Relaxed structures from a DFT study of AlMe2Cl adsorbed on bare rutile GeO2(110)

They can include metastable forms and reference structures, such as a clean host or a free molecule. Learned potentials proposed many of the starting structures, and made any amorphous part.

A slab (AlC2ClGe48H6O96), relaxed in r2SCAN+rVV10 with the first 72 atoms held:
154
Lattice="10.6193 0 0 3.3333 10.0826 0 0 0 33" pbc="T T F"
O 6.471 0.84 5
O 8.796 2.521 5
O 11.121 4.201 5
O 2.828 5.881 5
O 5.153 7.562 5
O 7.479 9.242 5
Ge 5.308 0 6.067
Ge 7.633 1.681 6.067
Ge 9.959 3.361 6.067
Ge 12.284 5.041 6.067
Ge 3.99 6.722 6.067
Ge 6.316 8.402 6.067
O 8.778 0.096 6.162
O 4.163 1.584 6.163
O 11.103 1.776 6.162
O 6.489 3.264 6.163
O 2.809 3.457 6.162
O 8.814 4.944 6.163
O 5.135 5.137 6.162
O 11.139 6.625 6.163
O 7.46 6.818 6.162
O 2.846 8.305 6.163
O 9.786 8.498 6.162
O 5.171 9.986 6.163
Ge 10.618 0 6.459
Ge 2.324 1.68 6.459
Ge 4.649 3.361 6.459
Ge 6.975 5.041 6.459
Ge 9.3 6.722 6.459
Ge 11.626 8.402 6.459
O 6.47 0.84 7.44
O 8.796 2.52 7.44
O 11.121 4.2 7.44
O 2.827 5.881 7.44
O 5.153 7.561 7.44
O 7.478 9.242 7.44
O 10.617 0 8.256
O 2.323 1.68 8.256
O 4.649 3.361 8.256
O 6.974 5.041 8.256
O 9.299 6.722 8.256
O 11.625 8.402 8.256
Ge 6.47 0.84 9.282
Ge 8.795 2.52 9.282
Ge 11.121 4.2 9.282
Ge 2.827 5.881 9.282
Ge 5.152 7.561 9.282
Ge 7.478 9.242 9.282
O 8.347 0.692 9.391
O 4.593 0.988 9.39
O 10.672 2.372 9.391
O 6.918 2.668 9.39
O 2.378 4.053 9.391
O 9.244 4.349 9.39
O 4.704 5.733 9.391
O 11.569 6.029 9.39
O 7.029 7.413 9.391
O 3.276 7.71 9.39
O 9.355 9.094 9.391
O 5.601 9.39 9.39
Ge 1.161 0.84 9.512
Ge 3.486 2.52 9.512
Ge 5.811 4.201 9.512
Ge 8.137 5.881 9.512
Ge 10.462 7.562 9.512
Ge 12.788 9.242 9.512
O 10.617 -0.001 10.677
O 2.323 1.68 10.677
O 4.649 3.36 10.677
O 6.974 5.041 10.677
O 9.3 6.721 10.677
O 11.625 8.402 10.677
O 6.467 0.842 11.245
O 5.151 7.565 11.245
O 7.478 9.242 11.249
O 8.815 2.528 11.253
O 11.122 4.199 11.273
O 2.814 5.865 11.253
Ge 7.64 1.685 12.394
Ge 3.982 6.716 12.394
Ge 6.316 8.398 12.412
Ge 8.644 10.08 12.412
O 8.739 0.146 12.525
O 4.196 1.527 12.538
O 6.526 3.213 12.522
Ge 9.975 3.376 12.465
O 8.846 4.899 12.545
Ge 12.263 5.03 12.465
O 5.099 5.189 12.525
O 11.172 6.58 12.545
O 7.421 6.871 12.531
O 2.881 8.253 12.522
O 9.747 8.552 12.532
O 5.214 9.937 12.538
Ge 2.324 1.679 12.636
O 11.077 1.822 12.555
Ge 4.653 3.361 12.621
O 2.774 3.495 12.555
Ge 6.973 5.041 12.64
Ge 9.3 6.721 12.647
Ge 11.624 8.402 12.64
Ge 13.949 10.078 12.62
O 6.465 0.842 13.665
O 8.78 2.506 13.655
O 11.12 4.201 13.743
O 2.845 5.892 13.655
O 5.152 7.567 13.665
O 7.478 9.242 13.67
O 2.34 1.657 14.52
O 4.675 3.35 14.458
O 6.961 5.049 14.482
O 9.285 6.74 14.486
O 11.621 8.417 14.482
O 3.333 10.053 14.458
Ge 8.789 2.51 15.443
Ge 2.839 5.883 15.443
Ge 6.464 0.84 15.459
Ge 5.154 7.567 15.459
Ge 7.481 9.237 15.46
O 10.619 2.372 15.679
O 2.395 4.103 15.679
Ge 11.122 4.199 15.683
O 9.242 4.272 15.701
O 11.642 6.007 15.701
O 8.303 0.737 15.755
Ge 1.117 0.821 15.773
O 4.608 0.94 15.773
Ge 3.517 2.556 15.774
O 6.95 2.61 15.756
O 4.675 5.788 15.755
O 6.986 7.474 15.773
O 3.321 7.661 15.756
O 9.311 9.154 15.773
O 5.641 9.361 15.773
Ge 5.829 4.211 15.852
Ge 8.148 5.864 15.851
Ge 10.475 7.546 15.851
Ge 12.772 9.228 15.852
O 2.282 1.736 16.945
O 4.656 3.35 16.896
O 6.976 5.048 16.929
O 9.317 6.697 16.916
O 11.618 8.402 16.929
O 3.338 10.071 16.896
Cl 11.148 4.164 18.019
Al 1.882 2.288 18.672
H 10.262 1.084 19.179
H 3.732 4.032 19.178
H 1.003 0.085 19.638
C 0.646 1.118 19.604
H 4.245 2.428 19.649
C 3.379 3.095 19.607
H 0.563 1.464 20.64
H 3.074 3.289 20.641

A slab (AlC2ClGe48H6O96), relaxed in r2SCAN+rVV10 with the first 72 atoms held:
154
Lattice="10.6193 0 0 3.3333 10.0826 0 0 0 33" pbc="T T F"
O 6.471 0.84 5
O 8.796 2.521 5
O 11.121 4.201 5
O 2.828 5.881 5
O 5.153 7.562 5
O 7.479 9.242 5
Ge 5.308 0 6.067
Ge 7.633 1.681 6.067
Ge 9.959 3.361 6.067
Ge 12.284 5.041 6.067
Ge 3.99 6.722 6.067
Ge 6.316 8.402 6.067
O 8.778 0.096 6.162
O 4.163 1.584 6.163
O 11.103 1.776 6.162
O 6.489 3.264 6.163
O 2.809 3.457 6.162
O 8.814 4.944 6.163
O 5.135 5.137 6.162
O 11.139 6.625 6.163
O 7.46 6.818 6.162
O 2.846 8.305 6.163
O 9.786 8.498 6.162
O 5.171 9.986 6.163
Ge 10.618 0 6.459
Ge 2.324 1.68 6.459
Ge 4.649 3.361 6.459
Ge 6.975 5.041 6.459
Ge 9.3 6.722 6.459
Ge 11.626 8.402 6.459
O 6.47 0.84 7.44
O 8.796 2.52 7.44
O 11.121 4.2 7.44
O 2.827 5.881 7.44
O 5.153 7.561 7.44
O 7.478 9.242 7.44
O 10.617 0 8.256
O 2.323 1.68 8.256
O 4.649 3.361 8.256
O 6.974 5.041 8.256
O 9.299 6.722 8.256
O 11.625 8.402 8.256
Ge 6.47 0.84 9.282
Ge 8.795 2.52 9.282
Ge 11.121 4.2 9.282
Ge 2.827 5.881 9.282
Ge 5.152 7.561 9.282
Ge 7.478 9.242 9.282
O 8.347 0.692 9.391
O 4.593 0.988 9.39
O 10.672 2.372 9.391
O 6.918 2.668 9.39
O 2.378 4.053 9.391
O 9.244 4.349 9.39
O 4.704 5.733 9.391
O 11.569 6.029 9.39
O 7.029 7.413 9.391
O 3.276 7.71 9.39
O 9.355 9.094 9.391
O 5.601 9.39 9.39
Ge 1.161 0.84 9.512
Ge 3.486 2.52 9.512
Ge 5.811 4.201 9.512
Ge 8.137 5.881 9.512
Ge 10.462 7.562 9.512
Ge 12.788 9.242 9.512
O 10.617 -0.001 10.677
O 2.323 1.68 10.677
O 4.649 3.36 10.677
O 6.974 5.041 10.677
O 9.3 6.721 10.677
O 11.625 8.402 10.677
O 6.473 0.838 11.245
O 8.795 2.521 11.249
O 11.122 4.197 11.245
O 2.84 5.898 11.253
O 5.151 7.564 11.273
O 7.458 9.235 11.253
Ge 7.629 1.683 12.412
Ge 9.957 3.365 12.412
Ge 1.671 5.046 12.394
Ge 8.633 10.077 12.394
O 8.744 0.152 12.538
O 4.2 1.534 12.525
O 11.06 1.825 12.538
O 6.526 3.21 12.532
O 2.773 3.509 12.521
O 8.853 4.892 12.532
O 5.101 5.182 12.544
O 11.174 6.573 12.525
Ge 4.01 6.732 12.465
O 7.428 6.863 12.544
Ge 6.298 8.386 12.465
O 9.747 8.549 12.521
Ge 10.616 0.001 12.636
Ge 2.325 1.684 12.621
Ge 4.649 3.36 12.64
Ge 6.974 5.041 12.647
Ge 9.3 6.721 12.64
O 2.88 8.267 12.556
Ge 11.621 8.402 12.621
O 5.196 9.94 12.556
O 6.475 0.838 13.665
O 8.796 2.52 13.67
O 11.121 4.195 13.665
O 2.809 5.87 13.655
O 5.153 7.561 13.742
O 7.494 9.256 13.655
O 10.6 0.023 14.52
O 2.321 1.709 14.458
O 4.652 3.345 14.482
O 6.988 5.022 14.486
O 9.313 6.713 14.482
O 11.598 8.413 14.458
Ge 2.815 5.879 15.443
Ge 7.484 9.253 15.442
Ge 6.476 0.84 15.459
Ge 8.792 2.525 15.46
Ge 11.119 4.195 15.459
O 4.631 5.755 15.701
O 7.031 7.49 15.701
Ge 5.152 7.562 15.682
O 3.259 7.66 15.679
O 5.654 9.39 15.678
O 8.332 0.739 15.773
Ge 1.204 0.858 15.773
O 4.637 0.943 15.755
O 10.632 2.402 15.773
O 6.962 2.608 15.773
O 2.333 4.101 15.757
O 9.287 4.288 15.773
O 11.598 5.974 15.755
O 9.323 9.153 15.757
Ge 12.756 9.207 15.774
Ge 3.501 2.534 15.852
Ge 5.798 4.217 15.851
Ge 8.126 5.899 15.851
Ge 10.444 7.552 15.852
O 2.316 1.69 16.896
O 4.656 3.36 16.929
O 6.956 5.065 16.916
O 9.297 6.715 16.929
O 11.617 8.412 16.896
O 3.372 10.026 16.946
Cl 5.126 7.597 18.018
Al 3.773 9.471 18.671
H 2.679 0.591 19.18
H 12.55 7.72 19.181
C 1.677 0.556 19.606
H 1.321 1.589 19.644
C 12.895 8.663 19.605
H 12.024 9.324 19.639
H 1.76 0.207 20.641
H 13.197 8.478 20.641

A slab (AlC2ClGe48H6O96), relaxed in r2SCAN+rVV10 with the first 72 atoms held:
154
Lattice="10.6193 0 0 3.3333 10.0826 0 0 0 33" pbc="T T F"
O 6.471 0.84 5
O 8.796 2.521 5
O 11.121 4.201 5
O 2.828 5.881 5
O 5.153 7.562 5
O 7.479 9.242 5
Ge 5.308 0 6.067
Ge 7.633 1.681 6.067
Ge 9.959 3.361 6.067
Ge 12.284 5.041 6.067
Ge 3.99 6.722 6.067
Ge 6.316 8.402 6.067
O 8.778 0.096 6.162
O 4.163 1.584 6.163
O 11.103 1.776 6.162
O 6.489 3.264 6.163
O 2.809 3.457 6.162
O 8.814 4.944 6.163
O 5.135 5.137 6.162
O 11.139 6.625 6.163
O 7.46 6.818 6.162
O 2.846 8.305 6.163
O 9.786 8.498 6.162
O 5.171 9.986 6.163
Ge 10.618 0 6.459
Ge 2.324 1.68 6.459
Ge 4.649 3.361 6.459
Ge 6.975 5.041 6.459
Ge 9.3 6.722 6.459
Ge 11.626 8.402 6.459
O 6.47 0.84 7.44
O 8.796 2.52 7.44
O 11.121 4.2 7.44
O 2.827 5.881 7.44
O 5.153 7.561 7.44
O 7.478 9.242 7.44
O 10.617 0 8.256
O 2.323 1.68 8.256
O 4.649 3.361 8.256
O 6.974 5.041 8.256
O 9.299 6.722 8.256
O 11.625 8.402 8.256
Ge 6.47 0.84 9.282
Ge 8.795 2.52 9.282
Ge 11.121 4.2 9.282
Ge 2.827 5.881 9.282
Ge 5.152 7.561 9.282
Ge 7.478 9.242 9.282
O 8.347 0.692 9.391
O 4.593 0.988 9.39
O 10.672 2.372 9.391
O 6.918 2.668 9.39
O 2.378 4.053 9.391
O 9.244 4.349 9.39
O 4.704 5.733 9.391
O 11.569 6.029 9.39
O 7.029 7.413 9.391
O 3.276 7.71 9.39
O 9.355 9.094 9.391
O 5.601 9.39 9.39
Ge 1.161 0.84 9.512
Ge 3.486 2.52 9.512
Ge 5.811 4.201 9.512
Ge 8.137 5.881 9.512
Ge 10.462 7.562 9.512
Ge 12.788 9.242 9.512
O 10.617 -0.001 10.677
O 2.323 1.68 10.677
O 4.649 3.36 10.677
O 6.974 5.041 10.677
O 9.3 6.721 10.677
O 11.625 8.402 10.677
O 6.468 0.844 11.245
O 8.795 2.521 11.249
O 11.118 4.203 11.245
O 2.846 5.889 11.253
O 5.154 7.56 11.273
O 7.465 9.226 11.253
Ge 7.634 1.676 12.412
Ge 9.961 3.358 12.412
Ge 1.672 5.046 12.394
Ge 8.633 10.077 12.394
O 8.738 0.149 12.532
O 4.199 1.532 12.521
O 11.065 1.831 12.532
O 6.531 3.215 12.538
O 2.771 3.507 12.525
O 8.846 4.888 12.538
O 11.177 6.575 12.521
Ge 4.006 6.737 12.465
O 2.877 8.26 12.544
Ge 6.295 8.391 12.465
O 9.75 8.55 12.525
O 5.203 9.941 12.544
Ge 10.617 -0.001 12.647
Ge 2.323 1.681 12.64
Ge 4.647 3.357 12.621
Ge 6.975 5.04 12.636
O 5.109 5.183 12.555
Ge 9.304 6.722 12.62
O 7.425 6.856 12.555
Ge 11.624 8.402 12.639
O 6.469 0.846 13.665
O 8.795 2.521 13.67
O 11.116 4.203 13.665
O 2.811 5.868 13.655
O 5.152 7.562 13.742
O 7.496 9.253 13.655
O 10.603 0.019 14.486
O 2.32 1.695 14.482
O 4.651 3.332 14.458
O 6.991 5.017 14.52
O 9.326 6.71 14.458
O 11.612 8.41 14.482
Ge 2.821 5.87 15.443
Ge 7.49 9.244 15.442
Ge 6.472 0.845 15.459
Ge 8.799 2.515 15.46
Ge 11.115 4.201 15.459
O 4.651 5.733 15.679
O 7.046 7.463 15.678
O 3.274 7.633 15.701
Ge 5.153 7.561 15.682
O 5.674 9.368 15.7
O 8.304 0.752 15.773
O 4.639 0.939 15.756
O 10.629 2.433 15.773
O 6.959 2.639 15.773
O 2.335 4.098 15.754
Ge 5.768 4.183 15.774
O 9.259 4.301 15.773
Ge 8.168 5.917 15.773
O 11.602 5.97 15.757
O 9.326 9.149 15.754
Ge 1.173 0.824 15.851
Ge 3.471 2.507 15.852
Ge 10.48 7.572 15.852
Ge 12.799 9.225 15.851
O 2.316 1.68 16.929
O 4.656 3.35 16.896
O 6.933 5.098 16.946
O 9.307 6.711 16.896
O 11.627 8.409 16.929
O 3.348 10.058 16.916
Cl 5.181 7.528 18.018
Al 6.531 5.654 18.672
H 4.287 4.457 19.176
H 8.379 7.399 19.188
C 5.288 4.492 19.606
H 8.899 5.792 19.642
C 8.03 6.455 19.609
H 5.642 3.458 19.652
H 5.2 4.847 20.638
H 7.727 6.638 20.645

A slab (AlC2ClGe48H6O96), relaxed in r2SCAN+rVV10 with the first 72 atoms held:
154
Lattice="10.6193 0 0 3.3333 10.0826 0 0 0 33" pbc="T T F"
O 6.471 0.84 5
O 8.796 2.521 5
O 11.121 4.201 5
O 2.828 5.881 5
O 5.153 7.562 5
O 7.479 9.242 5
Ge 5.308 0 6.067
Ge 7.633 1.681 6.067
Ge 9.959 3.361 6.067
Ge 12.284 5.041 6.067
Ge 3.99 6.722 6.067
Ge 6.316 8.402 6.067
O 8.778 0.096 6.162
O 4.163 1.584 6.163
O 11.103 1.776 6.162
O 6.489 3.264 6.163
O 2.809 3.457 6.162
O 8.814 4.944 6.163
O 5.135 5.137 6.162
O 11.139 6.625 6.163
O 7.46 6.818 6.162
O 2.846 8.305 6.163
O 9.786 8.498 6.162
O 5.171 9.986 6.163
Ge 10.618 0 6.459
Ge 2.324 1.68 6.459
Ge 4.649 3.361 6.459
Ge 6.975 5.041 6.459
Ge 9.3 6.722 6.459
Ge 11.626 8.402 6.459
O 6.47 0.84 7.44
O 8.796 2.52 7.44
O 11.121 4.2 7.44
O 2.827 5.881 7.44
O 5.153 7.561 7.44
O 7.478 9.242 7.44
O 10.617 0 8.256
O 2.323 1.68 8.256
O 4.649 3.361 8.256
O 6.974 5.041 8.256
O 9.299 6.722 8.256
O 11.625 8.402 8.256
Ge 6.47 0.84 9.282
Ge 8.795 2.52 9.282
Ge 11.121 4.2 9.282
Ge 2.827 5.881 9.282
Ge 5.152 7.561 9.282
Ge 7.478 9.242 9.282
O 8.347 0.692 9.391
O 4.593 0.988 9.39
O 10.672 2.372 9.391
O 6.918 2.668 9.39
O 2.378 4.053 9.391
O 9.244 4.349 9.39
O 4.704 5.733 9.391
O 11.569 6.029 9.39
O 7.029 7.413 9.391
O 3.276 7.71 9.39
O 9.355 9.094 9.391
O 5.601 9.39 9.39
Ge 1.161 0.84 9.512
Ge 3.486 2.52 9.512
Ge 5.811 4.201 9.512
Ge 8.137 5.881 9.512
Ge 10.462 7.562 9.512
Ge 12.788 9.242 9.512
O 10.617 -0.001 10.677
O 2.323 1.68 10.677
O 4.649 3.36 10.677
O 6.974 5.041 10.677
O 9.3 6.721 10.677
O 11.625 8.402 10.677
O 2.803 5.861 11.249
O 5.148 7.566 11.241
O 7.475 9.247 11.247
O 6.484 0.85 11.255
O 8.825 2.531 11.286
O 11.113 4.183 11.258
Ge 5.319 0.002 12.403
Ge 7.656 1.702 12.435
Ge 3.977 6.703 12.379
Ge 6.319 8.394 12.409
O 8.743 0.142 12.536
O 4.203 1.528 12.528
O 6.522 3.218 12.542
Ge 9.978 3.386 12.53
O 2.788 3.493 12.549
Ge 12.235 5.013 12.473
O 5.099 5.184 12.533
O 11.165 6.589 12.538
O 7.416 6.875 12.532
O 2.881 8.253 12.519
O 9.745 8.556 12.529
Ge 2.335 1.688 12.593
O 11.085 1.8 12.58
Ge 4.656 3.359 12.642
O 8.834 4.91 12.555
Ge 6.974 5.041 12.648
Ge 9.299 6.72 12.648
Ge 11.62 8.399 12.622
O 5.213 9.933 12.552
Ge 13.943 10.073 12.583
O 2.85 5.891 13.641
O 6.448 0.843 13.674
O 8.771 2.51 13.723
O 11.129 4.208 13.726
O 5.15 7.554 13.656
O 7.482 9.242 13.667
O 2.395 1.666 14.483
O 4.67 3.337 14.501
O 6.947 5.052 14.497
O 9.266 6.761 14.489
O 11.617 8.408 14.469
O 3.314 10.023 14.454
Ge 2.83 5.88 15.416
Ge 5.158 7.547 15.441
Ge 1.164 0.823 15.549
Ge 6.454 0.833 15.463
Ge 7.479 9.232 15.454
O 10.658 2.372 15.626
Ge 8.807 2.502 15.581
O 11.652 6.036 15.64
O 8.308 0.688 15.687
O 2.402 4.104 15.703
O 9.245 4.283 15.709
O 5.622 9.356 15.702
O 4.57 0.929 15.824
Ge 3.477 2.564 15.844
O 6.931 2.575 15.799
O 4.657 5.788 15.766
Ge 8.147 5.835 15.848
O 6.977 7.479 15.809
Ge 10.473 7.531 15.83
O 3.325 7.687 15.762
O 9.307 9.154 15.78
Ge 12.738 9.214 15.803
Ge 5.81 4.18 15.872
Ge 11.119 4.228 15.979
O 0.073 0.022 16.882
O 2.08 1.663 16.949
O 6.959 5.034 16.939
O 9.326 6.682 16.914
O 11.625 8.398 16.927
O 4.626 3.342 16.962
C 11.293 4.458 17.918
H 11.91 5.347 18.046
Al 0.578 1.266 18.093
Cl 9.12 2.24 18.139
H 11.817 3.638 18.41
H 10.328 4.634 18.378
H 2.035 0.289 19.918
C 1.148 0.926 19.898
H 1.402 1.851 20.422
H 0.359 0.434 20.47

A slab (AlC2ClGe48H6O96), relaxed in r2SCAN+rVV10 with the first 72 atoms held:
154
Lattice="10.6193 0 0 3.3333 10.0826 0 0 0 33" pbc="T T F"
O 6.471 0.84 5
O 8.796 2.521 5
O 11.121 4.201 5
O 2.828 5.881 5
O 5.153 7.562 5
O 7.479 9.242 5
Ge 5.308 0 6.067
Ge 7.633 1.681 6.067
Ge 9.959 3.361 6.067
Ge 12.284 5.041 6.067
Ge 3.99 6.722 6.067
Ge 6.316 8.402 6.067
O 8.778 0.096 6.162
O 4.163 1.584 6.163
O 11.103 1.776 6.162
O 6.489 3.264 6.163
O 2.809 3.457 6.162
O 8.814 4.944 6.163
O 5.135 5.137 6.162
O 11.139 6.625 6.163
O 7.46 6.818 6.162
O 2.846 8.305 6.163
O 9.786 8.498 6.162
O 5.171 9.986 6.163
Ge 10.618 0 6.459
Ge 2.324 1.68 6.459
Ge 4.649 3.361 6.459
Ge 6.975 5.041 6.459
Ge 9.3 6.722 6.459
Ge 11.626 8.402 6.459
O 6.47 0.84 7.44
O 8.796 2.52 7.44
O 11.121 4.2 7.44
O 2.827 5.881 7.44
O 5.153 7.561 7.44
O 7.478 9.242 7.44
O 10.617 0 8.256
O 2.323 1.68 8.256
O 4.649 3.361 8.256
O 6.974 5.041 8.256
O 9.299 6.722 8.256
O 11.625 8.402 8.256
Ge 6.47 0.84 9.282
Ge 8.795 2.52 9.282
Ge 11.121 4.2 9.282
Ge 2.827 5.881 9.282
Ge 5.152 7.561 9.282
Ge 7.478 9.242 9.282
O 8.347 0.692 9.391
O 4.593 0.988 9.39
O 10.672 2.372 9.391
O 6.918 2.668 9.39
O 2.378 4.053 9.391
O 9.244 4.349 9.39
O 4.704 5.733 9.391
O 11.569 6.029 9.39
O 7.029 7.413 9.391
O 3.276 7.71 9.39
O 9.355 9.094 9.391
O 5.601 9.39 9.39
Ge 1.161 0.84 9.512
Ge 3.486 2.52 9.512
Ge 5.811 4.201 9.512
Ge 8.137 5.881 9.512
Ge 10.462 7.562 9.512
Ge 12.788 9.242 9.512
O 10.617 -0.001 10.677
O 2.323 1.68 10.677
O 4.649 3.36 10.677
O 6.974 5.041 10.677
O 9.3 6.721 10.677
O 11.625 8.402 10.677
O 8.796 2.516 11.219
O 6.497 0.847 11.265
O 11.097 4.187 11.264
O 2.82 5.879 11.251
O 5.156 7.559 11.256
O 7.491 9.239 11.251
Ge 5.324 0.018 12.407
Ge 12.27 5.019 12.4
Ge 3.992 6.714 12.415
Ge 6.317 8.409 12.416
O 8.753 0.123 12.546
O 4.199 1.535 12.539
Ge 7.677 1.719 12.477
O 11.084 1.809 12.546
O 6.508 3.231 12.539
Ge 9.913 3.318 12.473
O 2.774 3.504 12.546
O 8.84 4.911 12.532
O 7.419 6.874 12.549
O 2.891 8.244 12.536
O 5.21 9.927 12.54
Ge 2.325 1.675 12.645
Ge 4.65 3.361 12.646
O 5.095 5.195 12.551
O 11.172 6.578 12.556
Ge 9.289 6.712 12.589
Ge 11.64 8.404 12.589
O 9.757 8.538 12.569
Ge 10.619 0.004 12.65
Ge 6.976 5.032 12.652
O 6.469 0.853 13.665
O 8.795 2.523 13.679
O 11.119 4.201 13.665
O 2.827 5.876 13.668
O 5.151 7.562 13.687
O 7.468 9.25 13.666
O 2.335 1.672 14.5
O 4.647 3.356 14.501
O 6.972 5.051 14.51
O 9.282 6.673 14.477
O 11.678 8.398 14.475
O 3.35 10.051 14.507
Ge 6.491 0.843 15.448
Ge 11.105 4.176 15.44
Ge 2.832 5.868 15.455
Ge 5.154 7.56 15.476
Ge 7.49 9.24 15.461
Ge 10.476 7.543 15.578
O 9.345 9.107 15.59
O 11.599 5.99 15.698
O 8.281 0.669 15.816
O 4.652 0.91 15.789
O 10.651 2.429 15.767
O 6.946 2.594 15.791
O 2.328 4.114 15.793
O 4.672 5.795 15.78
Ge 8.135 5.852 15.85
O 7.027 7.454 15.787
O 3.282 7.656 15.809
O 5.643 9.318 15.79
Ge 12.794 9.268 15.845
Ge 1.155 0.859 15.857
Ge 3.494 2.509 15.877
Ge 5.83 4.164 15.861
O 9.327 4.364 15.865
Ge 8.8 2.506 16.244
O 10.592 0.015 16.95
O 2.333 1.66 16.944
O 4.64 3.376 16.944
O 9.388 6.843 16.932
O 11.521 8.313 16.929
O 6.997 5.03 16.953
C 8.793 2.495 18.166
Al 10.307 7.798 18.244
H 8.179 1.663 18.506
H 9.815 2.368 18.519
H 8.367 3.438 18.503
Cl 9.153 9.555 18.701
H 11.593 5.871 19.293
C 11.018 6.72 19.674
H 10.22 6.316 20.302
H 11.68 7.295 20.326

A slab (AlC2ClGe48H6O96), relaxed in r2SCAN+rVV10 with the first 72 atoms held:
154
Lattice="10.6193 0 0 3.3333 10.0826 0 0 0 33" pbc="T T F"
O 6.471 0.84 5
O 8.796 2.521 5
O 11.121 4.201 5
O 2.828 5.881 5
O 5.153 7.562 5
O 7.479 9.242 5
Ge 5.308 0 6.067
Ge 7.633 1.681 6.067
Ge 9.959 3.361 6.067
Ge 12.284 5.041 6.067
Ge 3.99 6.722 6.067
Ge 6.316 8.402 6.067
O 8.778 0.096 6.162
O 4.163 1.584 6.163
O 11.103 1.776 6.162
O 6.489 3.264 6.163
O 2.809 3.457 6.162
O 8.814 4.944 6.163
O 5.135 5.137 6.162
O 11.139 6.625 6.163
O 7.46 6.818 6.162
O 2.846 8.305 6.163
O 9.786 8.498 6.162
O 5.171 9.986 6.163
Ge 10.618 0 6.459
Ge 2.324 1.68 6.459
Ge 4.649 3.361 6.459
Ge 6.975 5.041 6.459
Ge 9.3 6.722 6.459
Ge 11.626 8.402 6.459
O 6.47 0.84 7.44
O 8.796 2.52 7.44
O 11.121 4.2 7.44
O 2.827 5.881 7.44
O 5.153 7.561 7.44
O 7.478 9.242 7.44
O 10.617 0 8.256
O 2.323 1.68 8.256
O 4.649 3.361 8.256
O 6.974 5.041 8.256
O 9.299 6.722 8.256
O 11.625 8.402 8.256
Ge 6.47 0.84 9.282
Ge 8.795 2.52 9.282
Ge 11.121 4.2 9.282
Ge 2.827 5.881 9.282
Ge 5.152 7.561 9.282
Ge 7.478 9.242 9.282
O 8.347 0.692 9.391
O 4.593 0.988 9.39
O 10.672 2.372 9.391
O 6.918 2.668 9.39
O 2.378 4.053 9.391
O 9.244 4.349 9.39
O 4.704 5.733 9.391
O 11.569 6.029 9.39
O 7.029 7.413 9.391
O 3.276 7.71 9.39
O 9.355 9.094 9.391
O 5.601 9.39 9.39
Ge 1.161 0.84 9.512
Ge 3.486 2.52 9.512
Ge 5.811 4.201 9.512
Ge 8.137 5.881 9.512
Ge 10.462 7.562 9.512
Ge 12.788 9.242 9.512
O 10.617 -0.001 10.677
O 2.323 1.68 10.677
O 4.649 3.36 10.677
O 6.974 5.041 10.677
O 9.3 6.721 10.677
O 11.625 8.402 10.677
O 8.793 2.522 11.229
O 2.833 5.871 11.245
O 6.492 0.859 11.262
O 11.101 4.179 11.263
O 5.159 7.552 11.255
O 7.482 9.239 11.254
Ge 5.327 0.004 12.396
Ge 12.264 5.033 12.392
Ge 3.987 6.724 12.423
Ge 6.314 8.407 12.425
O 8.751 0.125 12.546
O 4.198 1.53 12.527
Ge 7.686 1.702 12.478
O 11.084 1.811 12.549
Ge 9.918 3.322 12.479
O 2.776 3.502 12.544
O 8.846 4.912 12.532
O 11.171 6.575 12.53
O 7.421 6.872 12.548
O 2.887 8.247 12.537
O 9.75 8.545 12.541
O 5.215 9.932 12.537
Ge 2.322 1.673 12.639
O 6.507 3.231 12.56
Ge 4.642 3.35 12.588
Ge 6.989 5.041 12.598
O 5.099 5.185 12.57
Ge 9.303 6.723 12.636
Ge 11.63 8.398 12.642
Ge 10.617 -0.001 12.656
O 6.458 0.832 13.661
O 8.796 2.521 13.693
O 11.128 4.206 13.667
O 2.801 5.879 13.652
O 5.156 7.581 13.681
O 7.484 9.251 13.682
O 2.344 1.666 14.5
O 4.629 3.3 14.478
O 7.024 5.052 14.479
O 9.308 6.725 14.495
O 11.627 8.382 14.494
O 3.356 10.053 14.501
Ge 6.491 0.832 15.435
Ge 11.103 4.195 15.444
Ge 2.834 5.874 15.443
Ge 5.156 7.543 15.489
Ge 7.479 9.244 15.473
Ge 5.848 4.149 15.568
O 4.697 5.733 15.56
O 6.914 2.604 15.726
O 8.281 0.703 15.765
O 4.646 0.965 15.808
O 10.686 2.449 15.768
O 2.375 4.098 15.765
O 9.28 4.334 15.782
Ge 8.181 5.887 15.833
O 11.614 5.956 15.77
O 6.998 7.427 15.776
O 3.325 7.629 15.768
O 9.303 9.144 15.77
O 5.658 9.325 15.8
Ge 1.161 0.855 15.856
Ge 3.469 2.514 15.854
Ge 10.473 7.555 15.869
Ge 12.779 9.245 15.853
Ge 8.808 2.5 16.142
O 10.608 0.021 16.927
O 4.721 3.513 16.936
O 6.879 4.957 16.921
O 11.64 8.376 16.939
O 2.353 1.68 16.956
O 9.285 6.731 16.952
C 8.817 2.478 18.069
Al 5.584 4.59 18.203
H 9.65 1.85 18.377
H 7.887 2.047 18.433
H 8.929 3.492 18.447
Cl 4.595 6.504 18.469
H 6.045 2.59 19.733
C 6.007 3.675 19.848
H 6.957 4 20.277
H 5.233 3.894 20.588
